Relaxed structures: P4/mmm TiAl(110) on I4/m CsAgO(110)

8 cells of TiAl(110) on 3 of CsAgO(110), with [1-10] along [1-1-1]; the film is strained by +4.7% and −2.2% in the plane and −1.0% along its normal. The learned potential PET-MAD placed the film on the substrate, for up to three pairs of terminations. DFT then relaxed up to 6 Å on each side of the interface, with the rest of the substrate held and the rest of the film rigid, and the same atoms of each slab alone.

The interface (36 Ag, 48 Al, 36 Cs, 36 O and 48 Ti atoms), relaxed in r2SCAN+rVV10:
204
Lattice="-3.0746 7.156 0 -15.3729 -7.156 0 0 0 44.8" pbc="T T F"
Cs -15.369 -4.863 6.729
Cs -12.292 -2.274 6.738
Cs -6.142 -2.274 6.738
Cs -12.295 2.293 6.729
Cs -6.146 2.293 6.729
Cs -3.068 4.882 6.738
O -12.301 -5.094 7.105
O -15.366 -2.047 7.113
O -9.217 -2.047 7.113
Ag -15.369 0.006 7.085
Ag -9.22 0.006 7.085
Ag -3.071 0.006 7.085
O -9.227 2.062 7.105
O -3.077 2.062 7.105
O -6.143 5.109 7.113
Ag -12.296 -5.084 9.146
Ag -9.222 2.072 9.146
Ag -3.073 2.072 9.146
Ag -15.373 -2.052 9.156
Ag -9.224 -2.052 9.156
Ag -6.15 5.104 9.156
O -12.298 -5.102 11.192
O -15.373 -2.039 11.207
O -9.224 -2.039 11.207
Ag -15.373 0.007 11.203
Ag -9.224 0.007 11.203
Ag -3.075 0.007 11.203
O -9.224 2.054 11.192
O -3.075 2.054 11.192
O -6.149 5.117 11.207
Cs -15.373 -4.988 11.312
Cs -12.298 -2.159 11.32
Cs -6.149 -2.159 11.32
Cs -12.298 2.168 11.312
Cs -6.149 2.168 11.312
Cs -3.075 4.997 11.32
Cs -12.298 -4.997 14.141
Cs -15.373 -2.168 14.15
Cs -9.224 -2.168 14.15
Cs -9.224 2.159 14.141
Cs -3.075 2.159 14.141
Cs -6.149 4.988 14.15
O -15.373 -5.117 14.255
O -12.298 -2.054 14.27
O -6.149 -2.054 14.27
Ag -12.298 -0.007 14.259
Ag -6.149 -0.007 14.259
O -12.298 2.039 14.255
O -6.149 2.039 14.255
O -3.075 5.102 14.27
Ag -3.075 7.149 14.259
Ag -15.373 -5.106 16.301
Ag -12.298 -2.05 16.316
Ag -6.149 -2.05 16.316
Ag -12.298 2.05 16.301
Ag -6.149 2.05 16.301
Ag -3.075 5.106 16.316
O -15.373 -5.102 18.348
O -12.298 2.054 18.348
O -6.149 2.054 18.348
Ag -15.373 -7.149 18.359
O -12.298 -2.039 18.363
O -6.149 -2.039 18.363
Ag -12.298 0.007 18.359
Ag -6.149 0.007 18.359
O -3.075 5.117 18.363
Cs -12.298 -4.988 18.468
Cs -15.373 -2.159 18.476
Cs -9.224 -2.159 18.476
Cs -9.224 2.168 18.468
Cs -3.075 2.168 18.468
Cs -6.149 4.997 18.476
Ag -9.21 0.039 21.215
Ag -3.01 0.006 21.187
Cs -15.373 -4.997 21.297
Cs -12.298 -2.168 21.306
Cs -6.149 -2.168 21.306
Cs -12.298 2.159 21.297
Cs -6.149 2.159 21.297
Cs -3.075 4.988 21.306
O -6.098 5.08 21.265
O -9.268 -2.038 21.374
Ag -15.472 -0.011 21.389
O -12.308 -5.103 21.498
O -9.164 2.063 21.64
O -3.047 2.008 21.737
O -15.436 -2.017 21.888
Ag -6.207 5.501 23.391
Ag -9.422 -1.451 23.48
Ag -14.939 1.55 23.617
Ag -3.282 0.976 23.705
Ag -9.078 1.222 23.711
Ag -14.997 -1.047 23.865
Cs -1.889 3.846 24.853
Cs -12.778 -2.928 25.003
Cs -6.302 -1.719 25.022
Cs -5.921 2.655 25.076
Cs -15.306 -6.79 25.225
Cs -11.81 2.62 25.239
Ag -3.267 -0.686 25.932
Ag -9.404 -0.339 25.964
Ag -14.338 0.463 26.2
O -8.482 3.16 26.301
O -4.349 4.888 26.35
O -10.495 -2.491 26.368
O -14.922 -4.149 26.5
O -2.505 1.642 26.478
O -17.004 -1.64 27.174
Ti -8.414 3.14 28.01
Ti -4.689 4.887 28.034
Ti -10.571 -2.191 28.065
Ti -3.051 1.375 28.092
Ti -14.504 -4.023 28.16
Ti -15.993 -0.535 28.208
Al -11.789 -4.939 28.327
Al -13.324 -1.291 28.345
Al -4.24 -1.276 28.35
Ti -6.912 -0.394 28.424
Al -9.552 0.484 28.427
Ti -12.242 1.315 28.415
Al -1.851 4.189 28.42
Al -7.971 -3.094 28.499
Al -5.742 2.208 28.476
Al -0.317 0.46 28.644
Al -12.585 -3.109 30.231
Ti -13.749 -5.821 30.307
Ti -9.921 -4.028 30.325
Ti -15.292 -2.172 30.325
Ti -6.07 -2.185 30.338
Al -8.776 -1.307 30.33
Ti -2.228 -0.423 30.315
Al -14.138 0.468 30.312
Al -4.919 0.473 30.316
Al -10.297 2.262 30.314
Al -1.08 2.318 30.293
Ti -3.761 3.211 30.271
Al -6.474 4.068 30.263
Ti -11.48 -0.42 30.352
Ti -7.611 1.363 30.362
Al -2.609 5.826 30.392
Al -11.841 -4.882 32.268
Ti -14.51 -3.99 32.285
Al -7.998 -3.104 32.281
Ti -10.701 -2.22 32.283
Al -13.37 -1.322 32.276
Al -4.148 -1.309 32.275
Ti -16.04 -0.395 32.32
Ti -6.83 -0.412 32.31
Al -9.538 0.478 32.29
Al -0.315 0.487 32.261
Ti -12.243 1.365 32.316
Ti -3.006 1.378 32.288
Al -5.685 2.279 32.268
Ti -8.367 3.176 32.292
Al -1.843 4.056 32.271
Ti -4.562 4.937 32.3
Ti -13.759 -5.782 34.247
Ti -9.916 -3.993 34.247
Ti -15.297 -2.204 34.247
Ti -6.073 -2.204 34.247
Ti -11.453 -0.415 34.247
Ti -2.23 -0.415 34.247
Ti -7.61 1.374 34.247
Ti -3.767 3.163 34.247
Al -12.609 -3.099 34.253
Al -8.766 -1.31 34.253
Al -14.146 0.479 34.253
Al -4.923 0.479 34.253
Al -10.303 2.268 34.253
Al -1.079 2.268 34.253
Al -6.46 4.057 34.253
Al -2.616 5.846 34.253
Al -11.841 -4.887 36.225
Ti -14.532 -3.993 36.199
Al -7.998 -3.098 36.225
Ti -10.688 -2.204 36.199
Al -13.378 -1.309 36.225
Al -4.154 -1.309 36.225
Ti -16.069 -0.415 36.199
Ti -6.845 -0.415 36.199
Al -9.535 0.48 36.225
Al -0.311 0.48 36.225
Ti -12.226 1.374 36.199
Ti -3.002 1.374 36.199
Al -5.692 2.269 36.225
Ti -8.383 3.163 36.199
Al -1.849 4.058 36.225
Ti -4.539 4.952 36.199
Ti -13.764 -5.783 38.134
Ti -9.921 -3.994 38.134
Al -12.612 -3.097 38.147
Ti -15.301 -2.205 38.134
Ti -6.078 -2.205 38.134
Al -8.768 -1.308 38.147
Ti -11.458 -0.416 38.134
Ti -2.234 -0.416 38.134
Al -14.149 0.481 38.147
Al -4.925 0.481 38.147
Ti -7.615 1.373 38.134
Al -10.306 2.27 38.147
Al -1.082 2.27 38.147
Ti -3.772 3.162 38.134
Al -6.462 4.059 38.147
Al -2.619 5.848 38.147

The strained slab of P4/mmm TiAl(110) alone (48 Al and 48 Ti atoms), relaxed in r2SCAN+rVV10:
96
Lattice="-3.0746 7.156 0 -15.3729 -7.156 0 0 0 23.04" pbc="T T F"
Al -11.831 -4.89 6.621
Ti -14.522 -3.997 6.648
Al -7.988 -3.101 6.62
Ti -10.678 -2.207 6.648
Al -13.369 -1.312 6.62
Al -4.145 -1.312 6.62
Ti -16.059 -0.417 6.648
Ti -6.835 -0.417 6.648
Al -9.526 0.477 6.62
Al -0.302 0.477 6.62
Ti -12.216 1.371 6.648
Ti -2.992 1.371 6.648
Al -5.682 2.266 6.62
Ti -8.372 3.16 6.648
Al -1.839 4.055 6.62
Ti -4.529 4.95 6.648
Al -12.599 -3.102 8.531
Al -8.756 -1.313 8.531
Al -14.137 0.476 8.531
Al -4.913 0.476 8.531
Al -10.293 2.265 8.531
Al -1.07 2.265 8.531
Al -6.45 4.054 8.531
Al -2.607 5.843 8.531
Ti -13.753 -5.785 8.588
Ti -9.909 -3.996 8.588
Ti -15.29 -2.207 8.588
Ti -6.066 -2.207 8.588
Ti -11.446 -0.418 8.588
Ti -2.222 -0.418 8.588
Ti -7.603 1.371 8.588
Ti -3.76 3.16 8.588
Al -11.83 -4.891 10.53
Ti -14.52 -3.997 10.54
Al -7.987 -3.102 10.53
Ti -10.677 -2.208 10.54
Al -13.367 -1.313 10.53
Al -4.144 -1.313 10.53
Ti -16.057 -0.419 10.54
Ti -6.834 -0.419 10.54
Al -9.524 0.476 10.53
Al -0.3 0.476 10.53
Ti -12.214 1.37 10.54
Ti -2.99 1.37 10.54
Al -5.681 2.265 10.53
Ti -8.371 3.159 10.54
Al -1.838 4.054 10.53
Ti -4.528 4.948 10.54
Ti -13.75 -5.786 12.485
Ti -9.907 -3.997 12.485
Al -12.6 -3.103 12.49
Ti -15.287 -2.208 12.485
Ti -6.064 -2.208 12.485
Al -8.756 -1.314 12.49
Ti -11.444 -0.419 12.485
Ti -2.22 -0.419 12.485
Al -14.137 0.475 12.49
Al -4.913 0.475 12.49
Ti -7.601 1.37 12.485
Al -10.294 2.264 12.49
Al -1.07 2.264 12.49
Ti -3.757 3.159 12.485
Al -6.45 4.053 12.49
Al -2.607 5.842 12.49
Ti -14.522 -3.997 14.436
Ti -10.679 -2.208 14.436
Ti -16.06 -0.419 14.436
Ti -6.836 -0.419 14.436
Ti -12.216 1.37 14.436
Ti -2.993 1.37 14.436
Ti -8.373 3.159 14.436
Ti -4.53 4.948 14.436
Al -11.832 -4.891 14.463
Al -7.988 -3.102 14.463
Al -13.369 -1.313 14.463
Al -4.145 -1.313 14.463
Al -9.525 0.476 14.463
Al -0.302 0.476 14.463
Al -5.682 2.265 14.463
Al -1.839 4.054 14.463
Ti -13.755 -5.788 16.372
Ti -9.911 -3.999 16.372
Al -12.602 -3.101 16.385
Ti -15.292 -2.21 16.372
Ti -6.068 -2.21 16.372
Al -8.759 -1.312 16.385
Ti -11.449 -0.421 16.372
Ti -2.225 -0.421 16.372
Al -14.14 0.477 16.385
Al -4.916 0.477 16.385
Ti -7.605 1.368 16.372
Al -10.296 2.266 16.385
Al -1.073 2.266 16.385
Ti -3.762 3.157 16.372
Al -6.453 4.055 16.385
Al -2.61 5.844 16.385
